Relaxed surfaces of Mg6B2N (P-6m2)

Miller indices refer to the conventional cell with roughly a = 3.1 Å, c = 32.5 Å. A slab's termination, or an adsorbate's site, needn't be the most stable one. Unless it was free, the lattice is the bulk crystal's, which may come from another functional.

A (0001) slab (4 B, 12 Mg and 2 N atoms), relaxed in PBEsol with the first 13 atoms held:
18
Lattice="3.149 0 0 -1.5745 2.7271 0 0 0 43.9924" pbc="T T F"
Mg 0 1.818 12.394
Mg 1.574 0.909 15.131
N 0 1.818 16.165
Mg 0 0 17.222
Mg 0 1.818 19.968
Mg 0 0 22.641
B 1.574 0.909 24.271
B 0 1.818 24.258
Mg 0 0 25.982
B 1.574 0.909 27.692
B 0 1.818 27.706
Mg 0 0 29.323
Mg 0 1.818 31.995
Mg 0 1.818 7.153
Mg 1.574 0.909 9.783
Mg 0 0 34.726
N 0 1.818 35.848
Mg 1.574 0.909 36.824

A (0001) slab (4 B, 12 Mg and 2 N atoms), relaxed in PBEsol with the first 13 atoms held:
18
Lattice="3.149 0 0 -1.5745 2.7271 0 0 0 43.9828" pbc="T T F"
B 0 1.818 11.449
B 1.574 0.909 11.463
Mg 0 0 13.173
B 1.574 0.909 14.884
B 0 1.818 14.898
Mg 0 0 16.514
Mg 0 1.818 19.187
Mg 0 0 21.933
N 0 1.818 22.99
Mg 1.574 0.909 24.024
Mg 0 1.818 26.761
Mg 1.574 0.909 29.378
Mg 0 1.818 31.995
Mg 0 1.818 7.138
Mg 0 0 9.829
Mg 1.574 0.909 34.714
N 0 1.818 35.824
Mg 0 0 36.812
